Relaxed structures: Ta3In on amorphous HfO2

The learned potential PET-MAD made the oxide and the electrode by melting and quenching. DFT then relaxed the atoms toward forces of 0.1 eV/Å.

A periodic stack of oxide and electrode (Hf42In15O84Ta45), relaxed in r2SCAN:
186
Lattice="10.5 0 0 0 10.5 0 0 0 27.2608" pbc="T T T"
O 10.453 9.883 0.083
O 8.679 2.883 0.195
Hf 3.7 5.426 0.234
Hf 5.297 0.035 0.309
Hf 2.053 0.097 0.51
O 6.534 8.968 0.898
O 1.07 1.979 0.988
Hf 6.583 6.773 0.991
O 10.341 7.475 1.203
O 3.777 9.777 1.543
O 5.332 5.353 1.601
O 8.689 0.465 1.674
O 3.072 4.213 1.749
O 0.277 4.437 1.675
O 3.167 6.803 1.961
Hf 9.957 9.314 2.073
O 5.829 0.823 2.189
O 1.453 9.566 2.167
O 8.129 6.138 2.288
Hf 10.1 6.022 2.625
Hf 1.634 3.136 2.654
O 5.979 7.464 2.897
Hf 6.553 9.403 2.939
Hf 2.998 8.536 3.063
O 8.388 8.493 3.061
Hf 4.157 5.359 3.294
O 2.51 1.437 3.436
Hf 8.712 1.552 3.45
Hf 4.508 1.393 3.607
O 4.791 3.365 3.686
O 0.776 7.373 3.663
O 10.481 2.61 3.806
O 10.01 10.37 3.852
O 4.681 9.776 4.048
O 7.599 3.038 4.144
O 2.251 4.446 4.202
Hf 7.596 6.796 4.242
O 7.408 0.26 4.315
O 9.223 5.402 4.425
O 3.702 7.044 4.505
O 6.085 5.493 4.6
O 2.036 9.43 4.793
Hf 0.976 0.729 5.092
O 6.772 8.534 5.142
Hf 5.985 3.607 5.428
O 5.221 1.507 5.509
O 9.364 1.487 5.643
Hf 9.181 3.65 5.572
O 9.19 7.85 5.577
Hf 0.729 8.015 5.555
Hf 8.652 9.838 5.724
Hf 5.551 9.901 5.973
O 2.083 1.989 6.144
Hf 2.171 3.911 6.174
O 4.191 4.694 6.184
Hf 3.865 6.77 6.442
O 0.127 9.837 6.401
O 0.288 4.224 6.527
O 7.545 3.921 6.612
O 1.946 6.845 6.627
O 4.52 8.571 6.933
O 7.229 10.23 7.115
In 1.681 4.973 9.033
In 4.543 4.424 9.08
In 6.927 10.32 9.242
In 9.454 7.28 9.697
In 4.4 1.658 9.832
In 7.068 3.334 10.057
Ta 6.358 6.318 10.599
In 2.186 9.038 10.573
In 9.515 0.682 10.723
In 9.919 3.608 10.72
Ta 3.714 6.245 11.199
Ta 4.994 8.814 11.273
Ta 7.629 8.802 11.53
Ta 1.047 6.097 11.561
Ta 2.345 3.462 11.749
Ta 6.501 0.928 11.899
Ta 8.764 6.093 12.2
Ta 10.348 8.738 12.211
Ta 4.893 3.646 12.411
Ta 3.885 0.715 12.502
Ta 1.258 0.775 12.952
Ta 7.464 3.571 13.003
Ta 5.782 6.623 13.27
Ta 2.843 8.282 13.299
Ta 8.85 0.68 13.542
Ta 10.476 3.71 13.543
Ta 2.974 5.45 13.882
Ta 5.746 9.424 14.004
Ta 0.31 6.669 14.187
Ta 8.358 8.235 14.192
Ta 2.965 2.714 14.434
Ta 5.768 1.611 14.691
Ta 8.236 5.522 14.86
Ta 0.373 9.433 14.883
Ta 3.142 10.359 15.258
Ta 5.494 4.37 15.352
Ta 8.318 2.829 15.474
Ta 0.499 1.687 15.597
Ta 4.363 7.268 15.706
Ta 8.333 10.473 16.138
Ta 0.171 4.553 16.154
Ta 1.855 7.538 16.4
Ta 6.867 7.521 16.618
Ta 2.85 4.793 16.741
Ta 9.572 7.438 16.718
Ta 5.607 10.105 16.837
Ta 4.012 2.048 16.9
Ta 8.093 4.727 17.546
Ta 0.338 10.238 17.559
Ta 6.541 2.099 17.909
Ta 9.32 2.208 17.933
In 5.371 5.134 18.221
In 1.588 2.636 18.346
In 3.047 9.893 18.301
Ta 8.377 9.572 18.676
Ta 10.465 5.232 18.976
In 5.224 8.16 18.978
In 2.82 6.497 19.142
Ta 8.118 6.816 19.213
In 0.373 8.055 19.318
O 5.914 1.823 19.982
Hf 4.307 3.04 20.344
O 8.31 10.373 20.546
O 0.198 4.823 20.954
O 5.849 8.974 20.957
O 2.998 4.454 21.139
O 7.631 6.64 21.129
Hf 6.459 0.333 21.257
O 2.991 1.843 21.344
Hf 1.33 3.218 21.396
O 4.972 6.569 21.377
Hf 10.116 10.37 21.499
O 10.409 1.84 21.765
O 1.559 9.827 21.857
O 5.37 3.842 21.971
Hf 9.298 5.893 22.016
O 9.872 8.355 22.278
Hf 6.304 7.616 22.411
O 8.644 4.087 22.646
Hf 4.03 5.446 22.639
O 7.347 1.491 22.654
Hf 3.108 0.317 22.836
O 5.064 0.405 22.797
Hf 1.336 8.085 22.996
O 2.276 6.324 23.081
Hf 6.856 3.347 23.193
O 7.127 9.397 23.25
O 1.042 3.481 23.364
O 9.682 0.181 23.466
O 7.984 6.917 23.642
O 10.411 6.172 23.725
O 3.069 8.943 23.722
Hf 9.866 2.258 23.893
O 4.993 6.995 23.929
Hf 8.938 8.801 24.201
O 2.669 1.378 24.348
O 3.446 4.322 24.265
Hf 6.544 0.508 24.518
O 5.523 2.377 24.654
O 7.03 4.611 24.736
Hf 1.454 5.079 24.662
O 0.52 8.612 24.686
O 8.011 2.191 24.881
O 9.886 4.011 25.138
Hf 8.744 5.79 25.277
Hf 3.999 8.052 25.389
Hf 3.647 2.695 25.496
O 8.105 10.105 25.545
O 5.196 9.748 25.613
O 10.469 1.683 25.818
O 2.535 6.559 25.934
O 9.07 7.678 25.934
O 2.086 3.851 26.341
Hf 6.875 3.452 26.391
O 0.2 5.75 26.41
Hf 0.621 7.789 26.579
O 2.389 9.014 26.578
O 4.897 3.914 26.731
O 6.66 1.317 26.799
Hf 8.901 0.879 26.875
O 4.984 6.988 26.871
O 3.643 1.231 27.048
Hf 0.125 3.515 27.048
O 7.593 5.407 26.981

A periodic stack of oxide and electrode (Hf42In15O84Ta45), relaxed in r2SCAN:
186
Lattice="10.5 0 0 0 10.5 0 0 0 27.0972" pbc="T T T"
Hf 8.087 6.33 0.186
O 9.961 7.547 0.346
O 4.761 1.155 0.476
O 4.63 4.429 0.527
Hf 7.894 10.196 0.567
O 7.618 1.641 0.763
O 4.101 8.882 0.944
O 1.329 5.528 1.005
Hf 2.603 7.307 0.981
O 7.639 8.194 1.077
O 9.637 10.053 1.534
Hf 5.665 7.935 1.739
O 9.761 2.949 1.777
O 2.664 0.555 1.888
Hf 0.683 1.045 1.897
O 6.658 5.987 1.919
O 6.126 3.097 2.098
O 4.128 6.596 2.085
O 6.367 10.016 2.192
Hf 10.02 8.134 2.334
O 1.552 8.344 2.301
O 9.315 6.037 2.376
Hf 4.602 0.837 2.508
Hf 4.639 4.616 2.502
Hf 7.99 2.523 2.623
Hf 0.467 4.491 2.556
O 1.196 2.599 3.119
O 3.952 2.691 3.271
O 2.46 4.807 3.321
O 0.463 10.357 3.561
Hf 7.604 6.165 3.697
O 8.468 0.941 3.755
O 8.52 8.195 3.796
O 4.006 9.786 3.84
O 8.194 4.093 3.933
O 6.07 7.882 3.911
O 5.834 1.009 4.266
O 5.668 5.117 4.311
O 0.432 7.517 4.279
Hf 7.092 9.865 4.301
Hf 2.026 9.242 4.389
Hf 2.523 3.034 4.603
O 0.271 4.708 4.634
O 3.018 7.371 4.616
O 2.36 1.008 5.032
Hf 10.023 0.571 5.216
Hf 1.649 6.053 5.27
Hf 4.708 7.935 5.504
Hf 4.301 0.592 5.616
O 8.539 6.191 5.572
O 10.01 2.456 5.729
O 8.552 9.805 5.745
Hf 9.01 4.166 5.81
O 3.009 4.701 5.876
Hf 9.636 7.947 5.869
O 0.595 9.485 5.919
O 4.214 2.603 6.069
O 5.898 9.605 6.09
Hf 5.12 4.585 6.22
O 3.3 9.272 6.228
O 7.112 3.839 6.519
O 5.059 6.487 6.737
O 0.607 6.76 6.802
Ta 5.996 10.41 8.136
Ta 4.386 2.176 8.157
Ta 6.977 2.663 8.207
In 2.864 10.238 8.342
In 10.152 2.523 8.53
In 8.14 8.142 8.707
In 0.109 10.226 8.743
In 0.558 7.148 9.213
Ta 8.089 0.598 9.817
Ta 3.385 4.899 10.009
Ta 2.525 2.256 10.271
In 3.923 7.909 10.287
Ta 0.539 4.365 10.417
Ta 5.489 3.144 10.524
Ta 4.646 0.203 10.565
Ta 6.206 5.891 10.601
Ta 8.309 3.571 10.706
Ta 8.86 6.471 11.201
Ta 6.789 8.699 11.178
Ta 1.733 9.77 11.156
Ta 9.544 9.157 11.344
Ta 10.366 1.317 11.54
Ta 1.706 6.498 11.775
Ta 6.812 1.334 12.053
Ta 3.98 4.058 12.697
Ta 3.379 1.236 12.804
Ta 4.734 6.707 12.842
Ta 1.32 3.334 12.878
Ta 6.874 4.519 12.918
Ta 9.807 5.232 13.431
Ta 2.767 8.737 13.405
Ta 5.459 9.614 13.385
Ta 8.962 2.506 13.573
Ta 0.045 7.983 13.684
Ta 7.548 7.257 13.785
Ta 8.26 10.248 13.783
Ta 0.795 0.429 14.084
Ta 2.15 5.865 14.392
Ta 5.929 2.066 14.484
Ta 3.054 2.923 15.171
Ta 5.197 4.986 15.193
Ta 3.657 0.135 15.378
Ta 7.972 4.263 15.516
Ta 4.415 7.754 15.499
Ta 0.258 3.556 15.656
Ta 10.052 6.401 16.006
Ta 6.426 9.869 16.022
Ta 1.64 8.477 16.077
Ta 9.364 9.124 16.138
Ta 8.531 1.427 16.175
In 7.142 7.025 16.666
In 0.899 0.737 16.922
Ta 5.673 1.884 17.127
In 2.445 5.523 17.075
In 4.083 9.567 17.942
In 2.999 2.497 18.062
In 6.222 4.496 18.139
In 9.241 4.165 18.176
In 7.892 10.032 18.448
In 0.091 8.025 18.574
O 2.22 2.162 20.428
O 9.241 2.274 20.558
O 7.375 10.015 20.551
Hf 4.126 1.662 20.857
O 6.071 2.276 21.069
O 4.993 7.705 21.066
O 0.72 10.401 21.248
Hf 8.791 4.35 21.273
O 5.369 4.902 21.407
O 2.533 5.612 21.392
O 4.296 10.354 21.399
Hf 7.798 1.276 21.532
Hf 0.568 1.873 21.517
O 7.938 6.094 21.454
O 0.214 4.143 21.579
Hf 5.908 9.273 21.704
O 10.247 7.25 21.992
Hf 4.169 6.298 22.155
Hf 0.994 5.733 22.574
Hf 0.566 9.023 22.587
O 4.063 2.426 22.706
O 7.805 3.221 22.695
Hf 5.74 3.667 22.793
O 9.295 0.899 22.893
O 2.253 7.785 22.866
O 6.714 0.332 23.061
Hf 8.429 6.979 23.149
O 6.69 8.156 23.264
O 1.331 2.054 23.361
O 9.364 5.224 23.576
O 4.164 4.756 23.717
O 9.335 8.781 23.704
O 1.733 4.758 24.125
O 6.627 5.12 24.166
O 4.529 7.101 24.23
Hf 2.947 3.047 24.316
O 1.101 9.699 24.466
Hf 8.03 0.799 24.559
Hf 2.715 7.949 24.843
Hf 8.287 4.039 24.928
O 0.735 6.957 24.876
O 9.443 2.369 25.033
Hf 5.968 8.39 25.143
Hf 0.654 1.301 25.201
O 6.939 2.361 25.206
O 2.841 1.215 25.3
O 4.16 9.33 25.383
O 4.612 3.294 25.525
O 8.202 7.365 25.466
Hf 4.971 5.346 25.607
Hf 10.134 8.49 25.635
O 6.876 10.022 25.887
O 1.386 3.2 25.958
Hf 1.009 5.134 26.047
O 9.351 10.407 25.951
O 3.003 6.283 26.177
O 9.508 5.027 26.343
O 7.038 4.59 26.598
O 1.896 8.676 26.647
O 5.855 7.048 26.668
Hf 3.108 0.009 26.872
Hf 5.907 2.792 27.049
O 1.109 0.721 27.082

A periodic stack of oxide and electrode (Hf42In15O84Ta45), relaxed in r2SCAN:
186
Lattice="10.5 0 0 0 10.5 0 0 0 26.0149" pbc="T T T"
Hf 2.784 10.449 0.061
O 1.251 1.27 0.226
Hf 1.247 4.945 0.399
O 7.84 3.586 0.502
Hf 6.136 10.018 0.724
O 10.059 6.491 1.008
O 4.763 3.242 1.087
O 7.476 6.113 1.131
O 10.399 3.64 1.169
O 2.11 6.646 1.319
O 4.652 6.495 1.54
O 7.587 8.595 1.529
O 4.162 0.623 1.569
Hf 10.338 1.438 1.581
Hf 6.632 2.406 1.579
O 10.008 9.836 1.596
O 2.104 9.715 1.896
O 7.46 0.563 1.956
Hf 8.848 4.823 1.976
Hf 0.797 8.196 1.98
O 2.5 4.329 2.064
O 5.202 8.934 2.243
Hf 6.348 7.165 2.473
O 1.504 1.835 2.674
Hf 3.579 2.717 2.763
O 8.303 3.015 2.918
Hf 3.321 5.953 3.065
Hf 3.622 9.809 3.236
Hf 8.51 9.771 3.2
O 5.573 2.121 3.305
O 2.468 7.84 3.541
O 9.901 8.133 3.506
O 9.876 0.856 3.633
O 10.039 5.309 3.616
O 7.466 5.622 3.568
O 4.457 4.336 3.883
O 3.426 1.146 4.137
O 7.392 8.27 4.122
O 5.111 6.779 4.17
Hf 1.277 1.289 4.592
O 7.539 0.567 4.688
Hf 8.529 2.274 4.769
O 2.082 3.243 4.823
Hf 8.916 6.764 4.815
O 5.059 9.84 4.768
O 1.808 9.819 4.936
Hf 6.118 4.927 5.021
O 2.425 5.758 5.078
Hf 5.462 1.325 5.152
O 6.78 3.064 5.447
Hf 0.484 4.591 5.37
O 10.364 2.512 5.51
Hf 1.928 7.851 5.622
Hf 5.755 8.172 5.62
O 0.196 6.749 5.765
O 8.912 4.66 5.91
O 7.161 6.639 6.027
O 4.265 2.428 6.251
Hf 3.232 4.075 6.362
O 3.848 7.981 6.391
O 4.913 5.183 6.588
O 1.266 4.366 7.234
In 9.418 9.593 7.751
Ta 8.279 4.549 7.868
In 6.686 10.458 8.036
Ta 7.332 7.244 8.176
Ta 4.508 8.105 8.367
Ta 5.417 5.381 8.606
In 1.452 8.664 8.612
In 3.987 0.7 8.791
Ta 0.26 4.109 9.051
In 3.309 3.431 9.245
Ta 9.779 6.753 9.405
Ta 6.301 2.863 9.502
Ta 8.736 1.728 9.697
Ta 1.212 1.575 9.906
Ta 2.905 6.344 10.075
Ta 7.911 8.892 10.347
Ta 7.95 4.998 10.673
Ta 3.24 9.213 10.691
Ta 10.33 10.042 10.762
Ta 5.629 7.345 10.962
Ta 5.926 10.493 11.098
Ta 4.899 4.564 11.272
Ta 0.392 5.46 11.658
Ta 4.091 1.665 11.819
Ta 10.06 2.727 11.948
Ta 2.245 3.563 11.885
Ta 1.235 8.045 11.956
Ta 6.929 2.922 12.315
Ta 8.857 7.263 12.286
Ta 8.332 0.515 12.476
Ta 1.556 0.593 12.788
Ta 3.283 6.469 12.843
Ta 6.371 5.832 13.232
Ta 3.984 9.417 13.205
Ta 6.684 8.746 13.36
Ta 8.877 4.785 13.608
In 10.101 9.303 13.917
Ta 5.923 1.117 14.025
In 4.236 3.95 14.148
In 0.46 6.573 14.387
Ta 1.213 3.573 14.515
Ta 3.218 1.358 14.898
In 8.774 2.263 14.876
Ta 7.943 7.197 15.248
Ta 4.679 6.741 15.31
Ta 2.355 8.761 15.277
Ta 0.726 0.905 15.526
Ta 6.78 4.338 15.501
Ta 7.932 10.11 15.502
Ta 5.147 9.548 15.686
Ta 2.169 5.81 16.494
In 9.649 4.864 16.587
In 10.239 8.596 16.825
In 5.775 1.775 16.88
Ta 1.563 3.131 17.357
Ta 4.112 4.168 17.389
In 2.939 0.212 17.591
In 6.366 6.208 17.576
Ta 3.765 7.819 17.632
In 6.949 8.991 17.9
O 1.08 3.049 19.361
O 4.303 4.103 19.389
O 0.724 7.041 19.679
O 3.965 7.919 19.74
O 6.559 6.119 19.837
O 0.725 10.386 19.908
Hf 0.873 5.13 20.04
O 9.406 4.744 20.145
Hf 4.442 6.017 20.209
O 6.547 2.758 20.432
O 8.802 8.771 20.424
Hf 3.719 9.711 20.635
O 5.848 9.948 20.552
Hf 0.349 1.596 20.655
Hf 7.582 4.551 20.723
Hf 7.064 8.091 20.742
O 8.921 1.524 20.765
Hf 0.238 8.614 20.79
O 3.335 1.315 20.921
Hf 4.625 3.013 21.149
O 2.743 5.502 21.194
Hf 7.063 0.966 21.419
O 5.435 4.83 21.749
O 2.11 9.019 21.724
O 7.928 6.379 21.924
O 0.633 4.591 22.112
O 5.542 7.404 22.147
O 5.413 1.693 22.44
O 1.171 1.838 22.531
O 0.114 7.249 22.476
O 7.265 9.43 22.596
O 7.87 4.141 22.748
O 10.209 9.85 22.689
O 4.227 9.896 22.735
Hf 3.197 1.139 23.006
O 3.496 3.415 22.993
Hf 9.614 5.522 23.139
O 7.919 1.32 23.244
Hf 2.26 5.188 23.228
Hf 6.432 5.749 23.336
Hf 5.584 8.789 23.643
O 2.824 7.138 23.726
Hf 1.208 8.534 23.719
Hf 8.756 10.074 23.97
O 1.897 0 24.137
O 9.667 3.562 24.284
Hf 0.494 2.07 24.437
O 5.973 4.025 24.469
O 8.16 6.231 24.497
Hf 7.767 2.843 24.561
O 0.671 5.764 24.557
O 5.437 6.962 24.676
O 3.787 1.465 24.936
O 9.871 8.575 24.93
O 1.829 3.454 24.998
O 7.175 9.133 25.129
Hf 4.213 3.394 25.168
O 9.338 1.167 25.34
O 3.296 5.228 25.326
O 4.529 9.232 25.517
O 1.986 8.523 25.722
O 6.447 1.413 25.807
Hf 3.631 7.185 25.757
Hf 8.525 7.488 25.997

A periodic stack of oxide and electrode (Hf42In15O84Ta45), relaxed in r2SCAN:
186
Lattice="10.5 0 0 0 10.5 0 0 0 26.5921" pbc="T T T"
Hf 0.323 6.725 0.002
O 4.647 0.557 0.069
Hf 3.203 2.104 0.125
O 8.985 8.617 0.052
O 1.191 1.72 0.469
Hf 3.577 7.376 0.491
Hf 7.402 7.346 0.624
O 8.898 3.394 0.868
O 0.694 4.799 0.949
O 7.146 0 1.036
O 9.225 6.421 1.236
O 5.482 7.976 1.321
O 5.803 3.03 1.404
O 1.803 6.961 1.413
O 3.237 9.146 1.46
O 3.103 3.442 1.63
O 6.745 5.58 1.561
O 0.64 9.759 1.607
O 4.066 5.72 1.692
Hf 7.587 2.024 1.769
Hf 5.138 10.052 1.78
Hf 9.122 9.658 1.914
O 3.413 1.065 2.235
Hf 2.124 5.092 2.447
Hf 9.359 4.804 2.455
O 7.793 8.228 2.515
O 8.832 0.85 2.922
Hf 2.123 10.182 2.928
O 5.986 1.169 3.039
O 0.434 3.624 3.081
Hf 5.486 5.905 3.129
Hf 4.413 2.672 3.184
O 8.044 3.354 3.205
O 0.499 6.088 3.519
O 4.627 9.589 3.73
O 9.789 8.974 3.879
O 8.189 5.725 4.008
O 5.674 4.186 4.146
O 3.504 6.274 4.109
O 0.89 0.821 4.199
O 2.801 3.846 4.167
O 2.25 8.784 4.405
O 5.956 7.338 4.452
Hf 7.947 7.827 4.507
Hf 0.99 2.771 4.714
Hf 0.626 7.627 4.668
O 4.166 1.674 4.879
O 7.469 9.774 4.881
Hf 9.08 0.604 4.969
Hf 5.666 0.385 5.074
Hf 7.596 3.788 5.101
Hf 4.142 8.109 5.148
O 9.53 2.623 5.288
O 7.193 1.792 5.497
Hf 2.923 5.169 5.882
O 9.483 7.38 5.931
O 0.991 4.367 6.016
O 1.528 6.829 6.339
O 4.994 9.44 6.31
O 4.242 6.613 6.583
O 9.606 10.071 6.642
O 8.079 5.057 6.67
Hf 10.065 5.565 6.923
In 3.834 2.778 7.414
Ta 9.313 8.331 7.932
In 7.092 1.704 8.03
Ta 9.995 0.628 8.349
In 6.353 8.896 8.317
Ta 1.704 7.118 8.404
In 0.659 3.195 8.484
Ta 7.521 5.895 8.556
Ta 4.361 6.418 8.611
Ta 2.285 0.936 9.178
Ta 5.696 4.122 9.441
Ta 4.813 1.067 9.549
Ta 3.594 8.924 9.732
Ta 2.731 4.506 9.781
Ta 8.614 3.276 9.878
Ta 10.291 5.585 9.94
Ta 0.586 9.092 9.972
Ta 8.213 10.487 10.184
In 8.61 7.756 10.672
Ta 5.746 7.419 10.942
Ta 0.253 1.522 11
Ta 6.433 2.485 11.306
Ta 2.225 7.037 11.253
Ta 7.373 5.431 11.705
Ta 3.565 2.362 11.874
Ta 2.403 10.236 11.873
In 5.735 10.283 11.934
Ta 4.337 5.107 11.958
Ta 1.516 4.294 12.271
Ta 9.278 3.665 12.628
Ta 10.302 9.396 12.632
Ta 8.354 1.033 12.739
Ta 10.153 6.436 12.788
Ta 4.174 8.314 13.116
Ta 7.543 8.342 13.292
Ta 0.763 1.583 13.698
Ta 6.371 3.535 13.689
Ta 2.428 6.389 14.14
Ta 5.573 6.299 14.191
Ta 3.424 3.671 14.428
In 3.632 0.712 14.529
Ta 8.173 5.43 14.668
Ta 6.552 0.419 14.815
Ta 0.531 4.414 14.903
Ta 1.543 9.202 14.854
Ta 9.244 10.119 15.034
Ta 8.703 2.483 15.152
Ta 10.057 7.355 15.357
Ta 4.102 8.323 15.795
In 7.335 8.169 16.23
Ta 0.515 1.461 16.481
In 6.124 3.067 16.496
In 4.199 5.514 16.723
In 1.695 6.918 17.102
In 9.371 4.392 17.228
Ta 8.277 0.777 17.403
In 2.191 3.53 17.403
Ta 10.22 9.308 17.523
In 5.517 10.301 17.52
In 2.671 10.407 17.479
O 8.398 1.702 19.127
O 0.126 9.226 19.568
Hf 10.069 0.705 19.937
O 7.715 4.412 20.266
O 3.053 4.209 20.434
O 0.536 5.742 20.47
O 5.944 9.386 20.65
Hf 7.612 2.57 20.761
Hf 0.061 7.618 20.817
O 3.027 7.718 20.93
O 8.55 7.663 20.949
O 5.529 6.206 20.968
O 3.205 0.585 21.102
O 8.444 0.322 21.228
O 9.809 2.607 21.228
O 5.684 2.4 21.359
Hf 3.681 2.598 21.381
Hf 3.682 5.866 21.411
Hf 4.13 9.328 21.416
Hf 7.396 5.892 21.537
O 0.484 0.377 21.797
Hf 0.511 4.318 21.81
Hf 7.387 9.158 21.968
O 1.832 2.685 22.404
O 9.299 5.11 22.53
O 0.578 7.901 22.644
O 7.732 2.43 22.844
O 4.226 4 22.86
Hf 9.44 1.251 22.969
O 1.892 5.424 22.953
Hf 2.009 0.77 23.1
O 7.27 7.389 23.054
O 5.472 9.167 23.128
O 6.677 4.868 23.189
O 2.92 9.421 23.194
O 3.979 6.673 23.339
O 4.133 1.397 23.384
Hf 5.852 2.711 23.664
O 8.409 10.086 23.658
Hf 2.099 7.636 23.875
O 0.345 0.617 24.293
Hf 8.451 4.603 24.308
Hf 5.74 7.205 24.33
O 9.713 2.934 24.408
Hf 3.222 4.747 24.527
O 6.311 0.876 24.711
Hf 4.525 10.286 24.72
O 2.596 0.518 25.267
O 7.08 3.39 25.296
O 3.991 8.36 25.307
O 2.013 3.439 25.421
O 10.018 5.32 25.371
O 4.53 3.281 25.47
O 2.208 6.29 25.511
O 1.013 8.457 25.493
O 7.257 6.028 25.591
O 6.572 8.607 25.604
Hf 7.769 10.216 25.564
O 4.722 5.841 25.675
Hf 0.751 10.41 26.14
Hf 0.113 3.287 26.234
Hf 5.969 4.459 26.545
O 9.34 0.637 26.554

A periodic stack of oxide and electrode (Hf42In15O84Ta45), relaxed in r2SCAN:
186
Lattice="10.5 0 0 0 10.5 0 0 0 27.1277" pbc="T T T"
Hf 1.023 1.344 0.047
Hf 5.687 4.115 0.204
O 9.601 2.065 0.504
Hf 10.153 8.645 0.542
O 7.484 5.272 0.697
Hf 7.517 1.216 0.807
O 10.38 4.641 0.922
O 0.876 10.149 1.2
O 5.724 2.468 1.386
O 1.247 7.736 1.415
O 8.664 9.885 1.47
O 6.003 10.447 1.477
O 2.217 5.436 1.58
O 3.662 9.579 1.786
O 1.291 2.277 1.968
O 9.402 7.32 1.995
O 6.704 7.495 1.964
O 5.377 4.86 2.176
Hf 9.918 3.129 2.277
Hf 0.6 6.029 2.509
O 8.085 2.221 2.579
Hf 1.988 9.113 2.742
Hf 7.21 5.581 2.773
Hf 8.112 8.638 2.919
O 3.769 1.47 3.092
O 9.053 4.804 3.121
Hf 5.106 3.149 3.257
Hf 5.079 10.382 3.279
Hf 2.092 2.225 3.814
O 0.988 4.2 3.757
O 1.152 7.533 3.927
O 1.34 0.164 3.957
O 6.759 9.531 4.114
O 6.056 1.576 4.191
O 9.912 2.278 4.243
O 6.633 4.178 4.304
O 7.619 6.862 4.349
O 3.801 9.115 4.317
O 3.56 3.594 4.526
O 9.479 9.202 4.484
Hf 7.842 2.499 4.622
Hf 10.445 0.584 5.395
Hf 0.288 3.989 5.645
O 10.203 5.959 5.724
O 4.279 6.311 5.737
Hf 0.269 7.893 5.746
O 8.386 0.884 5.764
O 1.289 2.067 5.778
O 8.722 3.879 5.995
Hf 8.125 5.868 5.993
Hf 7.776 9.46 5.953
Hf 3.999 8.171 6.107
Hf 3.776 4.494 6.392
O 2.072 8.214 6.469
O 8.734 7.759 6.614
O 5.824 9.187 6.575
O 1.869 4.55 6.673
O 10.249 9.74 6.897
O 4.937 2.975 7.002
In 6.21 6.07 8.359
Ta 6.421 9.108 8.539
Ta 9.289 9.034 8.691
Ta 5.468 2.965 8.834
In 8.383 3.163 9.272
In 1.805 7.175 9.36
In 1.151 4.325 9.617
In 9.397 6.144 9.61
In 2.533 9.946 9.595
In 0.284 1.207 9.655
Ta 3.293 2.285 10.282
Ta 4.116 4.978 10.255
Ta 4.676 7.801 10.273
Ta 5.218 0.118 10.411
Ta 8.019 0.277 10.5
Ta 7.581 8.069 10.815
Ta 6.888 5.228 11.183
Ta 10.444 8.607 11.29
Ta 6.303 2.54 11.598
In 9.229 2.536 12.052
Ta 2.478 6.405 12.095
Ta 1.762 3.39 12.244
Ta 3.189 9.039 12.399
Ta 10.16 5.372 12.483
In 1.14 0.561 12.648
Ta 4.006 1.335 12.796
Ta 6.058 9.594 12.805
Ta 4.43 4.196 12.935
Ta 5.421 6.769 12.931
Ta 8.21 7.231 13.486
Ta 9.08 9.933 13.474
Ta 7.609 4.356 13.76
Ta 0.697 7.755 13.84
Ta 7.303 1.366 14.219
Ta 1.837 5.101 14.428
Ta 10.253 2.605 14.673
Ta 2.531 2.416 14.89
Ta 3.652 7.853 14.86
Ta 4.487 0.176 15.195
Ta 5.454 2.946 15.203
Ta 9.72 5.545 15.285
Ta 6.732 9.067 15.343
Ta 1.142 10.071 15.44
Ta 4.13 5.179 15.901
Ta 6.877 6.151 15.866
Ta 9.369 8.229 15.983
Ta 8.971 0.416 16.427
Ta 8.289 3.25 16.456
Ta 1.496 7.172 16.553
Ta 0.981 3.988 16.815
Ta 6.321 1.187 17.087
Ta 0.997 1.393 17.375
In 4.937 7.565 17.571
In 3.72 2.473 17.684
In 3.068 9.731 17.668
Ta 6.084 4.25 17.839
In 9.521 6.09 18.051
In 7.565 8.897 18.21
Ta 0.234 9.441 18.216
In 2.9 5.299 18.576
O 6.751 4.646 19.686
O 10.496 5.934 20.098
O 0.108 9.352 20.313
Hf 7.028 6.584 20.45
O 2.19 1.708 20.672
O 5.168 6.953 20.765
Hf 1.938 10.262 20.877
O 9.2 3.482 21.001
O 7.263 1.144 21.051
Hf 0.489 4.229 21.119
Hf 7.271 3.189 21.158
O 8.68 7.724 21.191
O 2.274 8.106 21.17
O 5.065 2.565 21.262
Hf 0.297 7.474 21.334
O 3.934 10.104 21.286
O 2.717 4.623 21.497
O 6.274 9.229 21.592
Hf 8.212 9.645 21.796
Hf 5.521 0.68 22.036
Hf 3.195 2.749 22.035
Hf 4.316 8.225 22
O 7.23 5.466 22.081
O 9.45 0.506 22.528
O 0.976 2.868 22.624
O 0.624 5.679 22.581
O 1.583 10.489 22.925
O 7.032 3.168 23.155
O 0.255 8.027 23.35
Hf 2.573 5.58 23.39
O 4.143 1.481 23.452
O 4.649 6.011 23.464
O 6.859 0.411 23.592
O 2.906 7.736 23.58
Hf 0.11 1.452 23.665
O 8.319 8.601 23.659
O 5.118 8.891 23.842
Hf 6.525 5.177 23.89
O 3.014 3.728 23.988
Hf 1.621 9.134 24.484
O 9.196 2.497 24.756
Hf 9.574 7.065 24.752
Hf 6.921 9.285 24.847
Hf 7.158 2.02 24.866
O 8.327 5.245 24.93
O 6.53 7.042 24.907
O 5.647 3.643 25.159
Hf 4.379 7.393 25.185
Hf 3.895 2.429 25.297
O 0.692 0.379 25.371
O 2.748 6.067 25.441
O 0.166 5.574 25.676
O 0.41 8.227 25.842
O 5.405 1.127 25.923
O 3.195 9.034 25.881
O 7.788 0.314 26.057
O 1.021 3.146 26.147
Hf 9.469 3.958 26.194
O 8.515 7.936 26.352
O 5.677 8.729 26.51
O 2.985 1.165 26.695
O 7.48 2.982 26.716
O 5.132 6.069 26.725
O 3.669 3.761 26.873
Hf 1.937 4.891 26.854
Hf 6.832 7.054 27.11
Hf 4.383 10.214 27.115
